Relaxed structures: Fd-3m ZnAl2O4(110) on Fm-3m PbTe(110)

2 cells of ZnAl2O4(110) on 3 of PbTe(110), with [001] along [1-1-2]; the film is strained by −1.1% and −1.1% in the plane and +0.8% along its normal. The learned potential PET-MAD placed the film on the substrate, for up to three pairs of terminations. DFT then relaxed up to 6 Å on each side of the interface, with the rest of the substrate held and the rest of the film rigid, and the same atoms of each slab alone.

The interface (56 Al, 112 O, 30 Pb, 30 Te and 28 Zn atoms), relaxed in r2SCAN+rVV10:
256
Lattice="4.6017 6.5078 0 -9.2034 6.5078 0 0 0 57.6" pbc="T T F"
Te -6.905 6.439 7.296
Te -2.303 6.439 7.296
Te 2.298 6.439 7.296
Pb -2.302 3.416 7.472
Pb 2.299 3.416 7.472
Pb -2.302 9.924 7.472
Pb -4.602 6.506 9.403
Pb 0 6.506 9.403
Pb 4.601 6.506 9.403
Te -0.003 3.228 9.526
Te -4.604 9.736 9.526
Te -0.003 9.736 9.526
Pb -2.301 3.254 11.937
Pb 2.301 3.254 11.937
Te -6.902 6.508 11.937
Te -2.301 6.508 11.937
Te 2.301 6.508 11.937
Pb -2.301 9.762 11.937
Pb 0 0 14.238
Te -4.602 3.254 14.238
Te 0 3.254 14.238
Pb -4.602 6.508 14.238
Pb 0 6.508 14.238
Te -4.602 9.762 14.238
Pb -2.301 3.254 16.538
Pb 2.301 3.254 16.538
Te -6.902 6.508 16.538
Te -2.301 6.508 16.538
Te 2.301 6.508 16.538
Pb -2.301 9.762 16.538
Pb 0 0 18.839
Te -4.602 3.254 18.839
Te 0 3.254 18.839
Pb -4.602 6.508 18.839
Pb 0 6.508 18.839
Te -4.602 9.762 18.839
Pb -2.301 3.254 21.14
Pb 2.301 3.254 21.14
Te -6.902 6.508 21.14
Te -2.301 6.508 21.14
Te 2.301 6.508 21.14
Pb -2.301 9.762 21.14
Pb 0 0 23.441
Te -4.602 3.254 23.441
Te 0 3.254 23.441
Pb -4.602 6.508 23.441
Pb 0 6.508 23.441
Te -4.602 9.762 23.441
Te 2.453 6.463 25.64
Pb -2.354 3.2 25.804
Pb 2.109 3.315 25.801
Te -2.349 6.474 25.823
Pb -2.315 9.747 25.861
Te -7.042 6.525 25.987
Pb -4.673 6.427 27.824
Pb 0.093 6.766 27.819
Te -0.025 9.74 27.787
Te -0.176 3.338 28.114
Pb -0.079 0.267 28.429
Te -4.39 9.435 28.599
O -1.197 7.285 29.644
O 2.512 4.761 30.021
O -3.213 4.593 30.146
O -7.826 7.784 30.091
Al -6.894 9.471 30.091
Al -2.149 6.011 30.245
Zn -0.504 8.481 31.083
Zn 0.909 5.228 31.195
Zn -3.921 8.598 31.156
Zn -5.161 11.724 31.201
O 3.569 7.087 31.34
O -1.124 5.159 31.432
O -3.325 6.723 31.406
O -5.877 8.519 31.379
O 1.394 8.58 31.369
O -1.025 10.304 31.375
O -3.237 11.841 31.37
O 1.163 3.324 31.512
Al -2.314 3.601 31.468
Al -4.435 5.101 31.479
Al -6.945 6.882 31.465
Al 0.137 1.855 31.557
O -5.687 6.012 32.457
O -1.136 2.717 32.558
Al 2.351 7.655 32.633
Al -2.243 10.898 32.607
O -3.238 4.561 32.734
O -7.857 7.748 32.766
Al -2.155 6.082 32.863
O 1.309 6.128 32.879
O -1.1 7.603 32.891
Al -6.798 9.312 32.85
O -3.306 9.376 32.855
O -5.722 10.844 32.92
Zn -0.484 3.599 34.185
O 1.439 3.622 34.236
Al 2.411 5.26 34.185
O -1.088 5.426 34.231
Zn -5.088 6.841 34.167
O -3.159 6.882 34.218
Al 0.122 6.89 34.175
O 3.348 6.887 34.178
O 1.335 8.312 34.188
Al -2.182 8.52 34.163
O -5.696 8.667 34.22
Al -4.484 10.132 34.174
O -1.25 10.151 34.171
O -3.257 11.554 34.174
Zn -3.953 3.575 34.261
Zn -8.566 6.801 34.296
O 1.327 6.157 35.457
O -1.101 7.601 35.457
O -3.274 9.411 35.457
O -5.703 10.854 35.457
Al -2.188 6.066 35.626
Al 2.414 7.692 35.627
Al -6.789 9.32 35.626
Al -2.188 10.946 35.627
O -1.102 2.72 35.796
O -3.275 4.53 35.796
O -5.703 5.974 35.796
O -7.877 7.784 35.796
Al 0.113 1.999 37.063
O 1.328 3.45 37.063
Al -2.189 3.625 37.062
Al -4.489 5.253 37.063
O -1.217 5.254 37.062
Zn 0.705 5.272 37.063
O -3.273 6.704 37.063
Al -6.79 6.879 37.062
O 3.501 7.056 37.062
O -5.819 8.508 37.062
Zn -3.896 8.526 37.063
Zn -0.482 8.486 37.063
O 1.442 8.502 37.063
O -1.101 10.31 37.062
Zn -5.083 11.74 37.063
O -3.159 11.756 37.063
O -1.101 2.72 38.329
O -3.274 4.53 38.33
O -5.703 5.974 38.329
O -7.876 7.784 38.33
Al -2.188 6.066 38.499
Al 2.414 7.693 38.498
Al -6.79 9.319 38.499
Al -2.188 10.947 38.498
O 1.327 6.157 38.668
O -1.102 7.601 38.668
O -3.275 9.411 38.668
O -5.703 10.855 38.668
Zn -3.896 3.645 39.935
Zn -0.482 3.606 39.935
O 1.442 3.621 39.935
Al 2.413 5.252 39.935
O -1.101 5.429 39.935
Zn -8.498 6.899 39.935
Zn -5.083 6.859 39.935
O -3.159 6.875 39.935
Al 0.113 6.88 39.935
O 3.384 6.881 39.935
O 1.328 8.331 39.935
Al -2.189 8.505 39.935
O -5.702 8.683 39.935
Al -4.489 10.134 39.935
O -1.217 10.135 39.935
O -3.273 11.585 39.935
O 1.327 6.157 41.202
O -1.101 7.601 41.202
O -3.274 9.411 41.202
O -5.703 10.854 41.202
Al -2.188 6.066 41.371
Al 2.414 7.692 41.371
Al -6.789 9.32 41.371
Al -2.188 10.946 41.371
O -1.102 2.72 41.54
O -3.275 4.53 41.54
O -5.703 5.974 41.54
O -7.877 7.784 41.54
Al 0.113 1.999 42.807
O 1.328 3.45 42.808
Al -2.189 3.625 42.807
Al -4.489 5.253 42.807
O -1.217 5.254 42.807
Zn 0.705 5.272 42.808
O -3.273 6.704 42.808
Al -6.79 6.879 42.807
O 3.501 7.056 42.807
O -5.819 8.508 42.807
Zn -3.896 8.526 42.808
Zn -0.482 8.486 42.807
O 1.442 8.502 42.808
O -1.101 10.31 42.807
Zn -5.083 11.74 42.807
O -3.159 11.756 42.808
O -1.101 2.72 44.074
O -3.274 4.53 44.075
O -5.703 5.974 44.074
O -7.876 7.784 44.075
Al -2.188 6.066 44.244
Al 2.414 7.693 44.243
Al -6.79 9.319 44.244
Al -2.188 10.947 44.243
O 1.327 6.157 44.413
O -1.102 7.601 44.413
O -3.275 9.411 44.413
O -5.703 10.855 44.413
Zn -3.95 3.574 45.615
Zn -8.552 6.828 45.615
Zn -0.502 3.571 45.695
O 1.43 3.631 45.653
Al 2.44 5.266 45.687
O -1.088 5.412 45.653
Zn -5.104 6.824 45.695
O -3.172 6.885 45.653
Al 0.118 6.909 45.688
O 3.36 6.899 45.681
O 1.352 8.321 45.682
Al -2.162 8.52 45.687
O -5.69 8.666 45.653
Al -4.484 10.163 45.688
O -1.241 10.153 45.681
O -3.25 11.575 45.682
Al -2.179 6.08 47.012
O 1.324 6.15 46.955
O -1.114 7.584 46.968
Al -6.78 9.334 47.012
O -3.278 9.403 46.955
O -5.715 10.838 46.968
O -3.255 4.558 47.142
O -7.857 7.812 47.142
Al 2.387 7.652 47.258
Al -2.215 10.906 47.258
O -1.088 2.742 47.411
O -5.689 5.996 47.411
Al 0.146 1.817 48.424
Al -2.371 3.595 48.422
Al -4.456 5.071 48.424
Zn 0.646 5.194 48.381
Al -6.973 6.849 48.422
Zn -3.956 8.448 48.381
O 1.236 3.42 48.493
O -1.222 5.155 48.49
O -3.366 6.674 48.493
O 3.58 7.009 48.488
O -5.824 8.409 48.49
O 1.383 8.563 48.485
O -1.022 10.263 48.488
O -3.219 11.817 48.485
Zn -0.501 8.45 48.955
Zn -5.103 11.704 48.955
Al -2.193 6.054 49.728
Al -6.794 9.308 49.728
O -3.241 4.577 49.772
O -7.842 7.831 49.772
O -1.276 7.343 50.285
O -5.877 10.597 50.285

The strained slab of Fd-3m ZnAl2O4(110) alone (56 Al, 112 O and 28 Zn atoms), relaxed in r2SCAN+rVV10:
196
Lattice="4.6017 6.5078 0 -9.2034 6.5078 0 0 0 34.56" pbc="T T F"
O -1.293 7.342 6.939
O -5.894 10.596 6.939
O -3.255 4.571 7.436
O -7.856 7.825 7.436
Al -2.21 6.048 7.482
Al -6.811 9.303 7.483
Zn -0.518 8.441 8.272
Zn -5.12 11.695 8.272
O 1.224 3.414 8.726
O -1.237 5.154 8.727
O -3.378 6.668 8.726
O 3.565 7.003 8.73
O -5.839 8.408 8.727
O 1.367 8.557 8.73
O -1.037 10.257 8.73
O -3.235 11.811 8.73
Al 0.131 1.807 8.785
Al -2.388 3.588 8.785
Al -4.471 5.061 8.785
Zn 0.633 5.189 8.831
Al -6.989 6.842 8.785
Zn -3.969 8.443 8.831
O -1.102 2.736 9.803
O -5.703 5.989 9.803
Al 2.372 7.648 9.957
Al -2.23 10.902 9.957
O -3.27 4.551 10.065
O -7.871 7.805 10.065
Al -2.192 6.074 10.194
O -1.126 7.582 10.241
Al -6.794 9.328 10.194
O -5.727 10.836 10.241
O 1.309 6.145 10.261
O -3.293 9.398 10.261
Zn -0.514 3.568 11.516
Al 2.427 5.263 11.527
Zn -5.115 6.822 11.516
Al 0.105 6.905 11.527
O 3.347 6.896 11.532
O 1.339 8.317 11.532
Al -2.175 8.517 11.527
O -1.255 10.15 11.532
Al -4.497 10.159 11.527
O -3.263 11.571 11.532
Zn -3.961 3.573 11.6
O 1.42 3.627 11.558
O -1.103 5.41 11.557
Zn -8.562 6.827 11.6
O -3.182 6.881 11.558
O -5.704 8.664 11.557
O 1.315 6.155 12.803
O -1.113 7.598 12.802
O -3.286 9.409 12.803
O -5.715 10.852 12.802
Al -2.2 6.064 12.972
Al 2.402 7.69 12.972
Al -6.802 9.318 12.972
Al -2.2 10.944 12.972
O -1.114 2.718 13.141
O -3.287 4.528 13.141
O -5.715 5.972 13.141
O -7.889 7.782 13.141
Al 0.101 1.997 14.408
O 1.316 3.448 14.409
Al -2.201 3.623 14.408
Al -4.501 5.251 14.408
O -1.229 5.252 14.408
Zn 0.693 5.27 14.408
O -3.285 6.702 14.409
Al -6.803 6.877 14.408
O 3.489 7.054 14.408
O -5.831 8.506 14.408
Zn -3.908 8.524 14.408
Zn -0.494 8.484 14.408
O 1.43 8.5 14.408
O -1.113 10.308 14.408
Zn -5.095 11.738 14.408
O -3.172 11.754 14.408
O -1.113 2.718 15.675
O -3.286 4.528 15.675
O -5.715 5.971 15.675
O -7.888 7.782 15.675
Al -2.2 6.064 15.845
Al 2.402 7.691 15.844
Al -6.802 9.317 15.845
Al -2.2 10.945 15.844
O 1.315 6.155 16.014
O -1.114 7.599 16.014
O -3.287 9.409 16.014
O -5.715 10.853 16.014
Zn -3.908 3.643 17.281
Zn -0.494 3.603 17.281
O 1.43 3.619 17.281
Al 2.401 5.25 17.28
O -1.113 5.427 17.28
Zn -8.51 6.897 17.281
Zn -5.095 6.857 17.281
O -3.172 6.873 17.281
Al 0.101 6.878 17.281
O 3.372 6.879 17.28
O 1.316 8.329 17.281
Al -2.201 8.503 17.28
O -5.715 8.681 17.28
Al -4.501 10.132 17.281
O -1.229 10.133 17.28
O -3.285 11.582 17.281
O 1.315 6.155 18.548
O -1.113 7.598 18.547
O -3.286 9.409 18.548
O -5.715 10.852 18.547
Al -2.2 6.064 18.716
Al 2.402 7.69 18.717
Al -6.802 9.318 18.716
Al -2.2 10.944 18.717
O -1.114 2.718 18.886
O -3.287 4.528 18.886
O -5.715 5.972 18.886
O -7.889 7.782 18.886
Al 0.101 1.997 20.153
O 1.316 3.448 20.153
Al -2.201 3.623 20.153
Al -4.501 5.251 20.153
O -1.229 5.252 20.152
Zn 0.693 5.27 20.153
O -3.285 6.702 20.153
Al -6.803 6.877 20.153
O 3.489 7.054 20.152
O -5.831 8.506 20.152
Zn -3.908 8.524 20.153
Zn -0.494 8.484 20.153
O 1.43 8.5 20.153
O -1.113 10.308 20.152
Zn -5.095 11.738 20.153
O -3.172 11.754 20.153
O -1.113 2.718 21.419
O -3.286 4.528 21.42
O -5.715 5.971 21.419
O -7.888 7.782 21.42
Al -2.2 6.064 21.589
Al 2.402 7.691 21.589
Al -6.802 9.317 21.589
Al -2.2 10.945 21.589
O 1.315 6.155 21.758
O -1.114 7.599 21.758
O -3.287 9.409 21.758
O -5.715 10.853 21.758
Zn -3.962 3.572 22.96
Zn -0.514 3.568 23.041
O 1.418 3.629 22.999
Al 2.427 5.264 23.033
O -1.101 5.41 22.999
Zn -8.564 6.826 22.96
Zn -5.116 6.822 23.041
O -3.184 6.883 22.999
Al 0.105 6.907 23.034
O 3.348 6.897 23.026
O 1.34 8.319 23.028
Al -2.174 8.518 23.033
O -5.702 8.664 22.999
Al -4.496 10.161 23.034
O -1.253 10.151 23.026
O -3.262 11.573 23.028
O 1.312 6.147 24.301
O -1.126 7.582 24.314
O -3.29 9.401 24.301
O -5.727 10.836 24.314
Al -2.191 6.078 24.357
Al -6.793 9.332 24.357
O -3.267 4.556 24.487
O -7.869 7.81 24.487
Al 2.375 7.65 24.603
Al -2.227 10.904 24.603
O -1.1 2.74 24.756
O -5.701 5.994 24.756
Zn 0.634 5.192 25.727
Zn -3.968 8.446 25.727
Al 0.134 1.815 25.769
O 1.224 3.418 25.839
Al -2.383 3.593 25.768
Al -4.468 5.068 25.769
O -1.234 5.153 25.835
O -3.378 6.672 25.839
Al -6.985 6.847 25.768
O 3.568 7.007 25.833
O -5.836 8.407 25.835
O 1.371 8.561 25.831
O -1.034 10.261 25.833
O -3.231 11.815 25.831
Zn -0.513 8.448 26.301
Zn -5.115 11.702 26.301
O -3.253 4.575 27.117
Al -2.205 6.052 27.074
O -7.854 7.829 27.117
Al -6.806 9.306 27.074
O -1.288 7.341 27.631
O -5.889 10.595 27.631
